Relaxed structures: P-3m1 La2O3(0001) on I4/mcm TlInSe2(110)

3 cells of La2O3(0001) on 1 of TlInSe2(110), with [01-10] along [1-1-1]; the film is strained by +1.0% and −3.0% in the plane and +1.6% along its normal. The learned potential PET-MAD placed the film on the substrate, for up to three pairs of terminations. DFT then relaxed up to 6 Å on each side of the interface, with the rest of the substrate held and the rest of the film rigid, and the same atoms of each slab alone.

The interface (8 In, 18 La, 27 O, 16 Se and 8 Tl atoms), relaxed in r2SCAN+rVV10:
77
Lattice="6.6595 0 0 -3.1199 5.8835 0 0 0 56" pbc="T T F"
Tl 2.641 4.356 7.41
Se 4.222 1.463 7.921
In 3.251 0.064 9.891
In -1.492 2.87 9.895
Se 1.039 3.466 9.933
Se -2.399 5.348 9.918
Se 4.211 1.464 11.891
Tl 0.885 1.471 12.787
Tl 2.655 4.413 12.787
Se -0.675 4.413 13.658
In 3.33 0 15.64
Se 5.913 0.449 15.64
Se 2.517 2.492 15.64
In -1.56 2.942 15.64
Se -0.675 4.413 17.621
Tl 0.885 1.471 18.493
Tl 2.655 4.413 18.493
Se 4.215 1.471 19.365
In 3.33 0 21.346
In -1.56 2.942 21.346
Se 1.023 3.391 21.346
Se -2.373 5.434 21.346
Se 4.215 1.471 23.328
Tl 0.885 1.471 24.2
Tl 2.655 4.413 24.2
Se -0.656 4.421 25.099
Se 2.504 2.447 26.992
Se 5.928 0.502 27.111
In 5.047 2.977 27.054
In 0.263 5.842 27.099
Se -0.768 4.436 29.044
Tl 0.909 1.72 29.521
O 5.405 1.967 31.755
O 2.122 3.956 31.778
O 1.988 0.085 32.124
La -0.115 3.906 32.422
La 3.196 2.03 32.538
La 3.239 5.858 32.511
O 4.357 0.139 34.047
O 4.307 3.884 33.968
O 0.947 2.204 34.06
La 2.063 0.179 35.524
La 5.463 2.122 35.544
La 2.173 4.076 35.549
O 6.506 0.117 36.202
O 3.202 2.071 36.222
O -0.073 4.082 36.222
O 2.061 0.18 38.002
O 5.461 2.141 38.002
O 2.201 4.102 38.002
La 6.478 0.139 38.678
La 3.218 2.1 38.678
La -0.042 4.061 38.678
O 4.274 0.166 40.199
O 1.014 2.127 40.199
O 4.414 4.088 40.199
La 2.072 0.194 41.723
La 5.472 2.155 41.723
La 2.212 4.116 41.723
O 6.487 0.152 42.399
O 3.227 2.114 42.399
O -0.032 4.075 42.399
O 2.076 0.202 44.163
O 5.476 2.163 44.163
O 2.216 4.124 44.163
La 6.49 0.161 44.852
La 3.23 2.122 44.852
La -0.03 4.083 44.852
O 4.307 0.22 46.372
O 1.047 2.181 46.372
O 4.447 4.142 46.372
La 2.144 0.316 47.93
La -1.116 2.277 47.93
La 2.284 4.239 47.93
O -0.1 0.275 48.583
O 3.3 2.236 48.583
O 0.04 4.197 48.583

The strained slab of P-3m1 La2O3(0001) alone (18 La and 27 O atoms), relaxed in r2SCAN+rVV10:
45
Lattice="6.6595 0 0 -3.1199 5.8835 0 0 0 30.24" pbc="T T F"
O 1.998 0.087 6.773
O 5.397 2.048 6.773
O 2.137 4.009 6.773
La 6.414 0.051 7.408
La 3.154 2.012 7.408
La -0.105 3.973 7.408
O 4.248 0.136 8.944
O 0.988 2.097 8.944
O 4.388 4.058 8.944
La 2.057 0.185 10.458
La 5.457 2.146 10.458
La 2.197 4.107 10.458
O 6.475 0.148 11.135
O 3.215 2.109 11.135
O -0.045 4.07 11.135
O 2.065 0.199 12.921
O 5.465 2.16 12.921
O 2.205 4.121 12.921
La 6.481 0.158 13.596
La 3.222 2.119 13.596
La -0.038 4.08 13.596
O 4.278 0.185 15.117
O 1.018 2.146 15.117
O 4.417 4.107 15.117
La 2.076 0.213 16.641
La 5.476 2.174 16.641
La 2.216 4.135 16.641
O 6.491 0.171 17.317
O 3.231 2.133 17.317
O -0.029 4.094 17.317
O 2.079 0.221 19.082
O 5.479 2.182 19.082
O 2.219 4.143 19.082
La 6.494 0.18 19.771
La 3.234 2.141 19.771
La -0.026 4.102 19.771
O 4.31 0.239 21.29
O 1.051 2.2 21.29
O 4.45 4.161 21.29
La 2.148 0.335 22.849
La -1.112 2.296 22.849
La 2.288 4.258 22.849
O -0.096 0.294 23.502
O 3.304 2.255 23.502
O 0.044 4.216 23.502
